Relaxed surfaces of RhSbSe (P213)

Miller indices refer to the conventional cell with roughly a = 6.2 Å. A slab's termination, or an adsorbate's site, needn't be the most stable one. Unless it was free, the lattice is the bulk crystal's, which may come from another functional.

A (100) slab (8 Rh, 8 Sb and 8 Se atoms), relaxed in r2SCAN:
24
Lattice="6.2243 0 0 0 6.2243 0 0 0 25.2062" pbc="T T F"
Sb 0.894 4.01 7.193
Se 2.386 0.854 7.255
Rh 3.148 3.075 8.032
Rh 0.142 0.02 8.169
Se 5.522 2.382 8.6
Sb 3.92 5.477 8.678
Sb 2.351 2.296 10.293
Se 0.77 5.407 10.304
Rh 6.207 3.105 11.008
Rh 3.112 6.16 11.071
Sb 5.471 0.731 11.807
Se 3.877 3.832 11.789
Se 2.347 0.72 13.417
Sb 0.753 3.843 13.4
Rh 3.112 3.048 14.135
Rh 0.017 6.217 14.198
Se 5.455 2.295 14.902
Sb 3.874 5.408 14.913
Sb 2.304 2.364 16.528
Se 0.702 5.494 16.606
Rh 6.082 3.132 17.037
Rh 3.076 6.187 17.174
Sb 5.33 0.897 18.013
Se 3.839 3.966 17.951

A (110) slab (12 Rh, 12 Sb and 12 Se atoms), relaxed in r2SCAN:
36
Lattice="6.2243 0 0 0 8.8025 0 0 0 27.4773" pbc="T T F"
Se 0.801 1.402 7.219
Se 5.421 5.668 8.135
Rh 3.205 6.602 8.317
Rh 2.955 1.974 8.421
Sb 0.907 7.736 8.44
Sb 2.293 4.341 9.148
Sb 5.43 2.145 9.281
Rh 6.212 4.454 10.345
Sb 3.925 7.732 10.444
Se 2.367 1.053 10.54
Rh 0.034 0.016 10.583
Se 3.83 4.397 11.405
Se 0.763 6.573 11.585
Rh 3.136 2.217 12.611
Sb 0.754 3.305 12.596
Rh 3.079 6.549 12.61
Se 5.468 1.16 12.69
Sb 5.446 6.595 13.713
Sb 2.334 0.007 13.764
Se 2.356 5.442 14.787
Rh 6.191 0.053 14.867
Sb 3.866 3.297 14.881
Rh 0.024 4.385 14.866
Se 3.876 0.029 15.893
Se 0.718 2.205 16.072
Se 5.479 5.549 16.938
Rh 3.147 6.586 16.894
Sb 0.813 7.672 17.033
Rh 3.1 2.147 17.133
Sb 2.318 4.457 18.197
Sb 5.406 2.261 18.329
Sb 4.019 7.669 19.038
Rh 6.068 4.628 19.057
Rh 0.093 0 19.16
Se 2.308 0.934 19.342
Se 3.913 5.2 20.259

A (201) slab (16 Rh, 16 Sb and 16 Se atoms), relaxed in r2SCAN:
48
Lattice="6.2243 0 0 0 13.918 0 0 0 24.814" pbc="T T F"
Sb 0.85 9.33 7.199
Sb 6.11 13.008 7.151
Rh 3.183 8.293 7.676
Rh 5.963 1.498 7.815
Se 5.46 7.338 7.83
Se 0.902 3.716 7.886
Se 3.691 1.613 8.455
Se 2.28 12.261 8.545
Rh 3.108 4.028 9.043
Rh 6.211 11.157 8.953
Sb 3.826 10.14 9.243
Sb 2.306 6.544 9.286
Sb 5.528 4.47 9.894
Sb 0.679 1.03 10.083
Rh 3.059 0.004 10.294
Rh 6.193 6.98 10.293
Se 0.688 9.406 10.683
Se 5.376 12.891 10.687
Se 3.859 7.287 11.285
Se 2.412 3.797 11.364
Rh 3.018 9.718 11.695
Rh 0.041 2.809 11.793
Sb 3.893 1.745 12.073
Sb 2.282 12.187 12.087
Sb 0.781 6.606 12.741
Sb 5.394 10.082 12.727
Rh 3.153 5.542 13.021
Rh 6.13 12.551 13.119
Se 0.747 1.064 13.529
Se 5.524 4.554 13.45
Se 2.264 9.378 14.127
Se 3.8 12.863 14.13
Rh 3.08 1.37 14.521
Rh 6.172 8.347 14.52
Sb 3.791 7.321 14.731
Sb 2.416 3.881 14.92
Sb 5.418 1.807 15.528
Sb 0.714 12.129 15.571
Rh 6.22 4.323 15.771
Rh 3.099 11.111 15.861
Se 5.392 10.008 16.269
Se 0.578 6.737 16.359
Se 4.015 4.635 16.928
Se 2.348 1.013 16.984
Rh 2.851 6.853 16.999
Rh 0.071 0.058 17.138
Sb 3.962 12.939 17.615
Sb 2.998 9.261 17.663

A (210) slab (16 Rh, 16 Sb and 16 Se atoms), relaxed in r2SCAN:
48
Lattice="6.2243 0 0 0 13.918 0 0 0 25.4957" pbc="T T F"
Rh 3.095 13.737 7.494
Sb 5.567 13.561 8.105
Se 4.035 6.423 8.224
Sb 4.053 10.034 8.175
Se 5.224 3.167 8.312
Rh 3.056 4.244 8.639
Rh 0.035 11.152 8.807
Sb 0.462 5.278 8.935
Se 0.892 8.63 8.872
Sb 2.246 1.723 8.967
Se 2.42 12.06 8.982
Rh 3.194 8.275 9.896
Rh 6.117 1.405 9.958
Sb 5.55 8.032 10.917
Se 3.815 1.042 10.994
Se 5.448 11.521 11.01
Sb 3.885 4.559 11.057
Rh 3.12 12.523 11.348
Rh 0.03 5.572 11.43
Se 2.363 6.57 11.664
Sb 2.366 10.043 11.676
Sb 0.739 13.559 11.671
Se 0.762 3.135 11.769
Rh 6.214 9.78 12.738
Rh 3.102 2.746 12.758
Se 3.874 9.391 13.727
Sb 5.479 2.483 13.82
Se 5.475 5.956 13.832
Sb 3.851 12.886 13.825
Rh 0.008 0.003 14.147
Rh 3.143 6.954 14.066
Sb 0.772 7.967 14.438
Se 2.336 1.005 14.486
Se 0.702 11.484 14.502
Sb 2.438 4.494 14.579
Rh 3.005 11.121 15.538
Rh 0.082 4.251 15.6
Se 5.533 0.467 16.514
Sb 5.358 10.803 16.529
Se 4.005 3.896 16.624
Sb 3.575 7.248 16.561
Rh 3.147 1.374 16.688
Rh 6.169 8.283 16.856
Se 2.112 9.359 17.183
Sb 0.941 2.493 17.321
Se 0.923 6.103 17.271
Sb 2.455 12.883 17.391
Rh 6.207 12.708 18.001
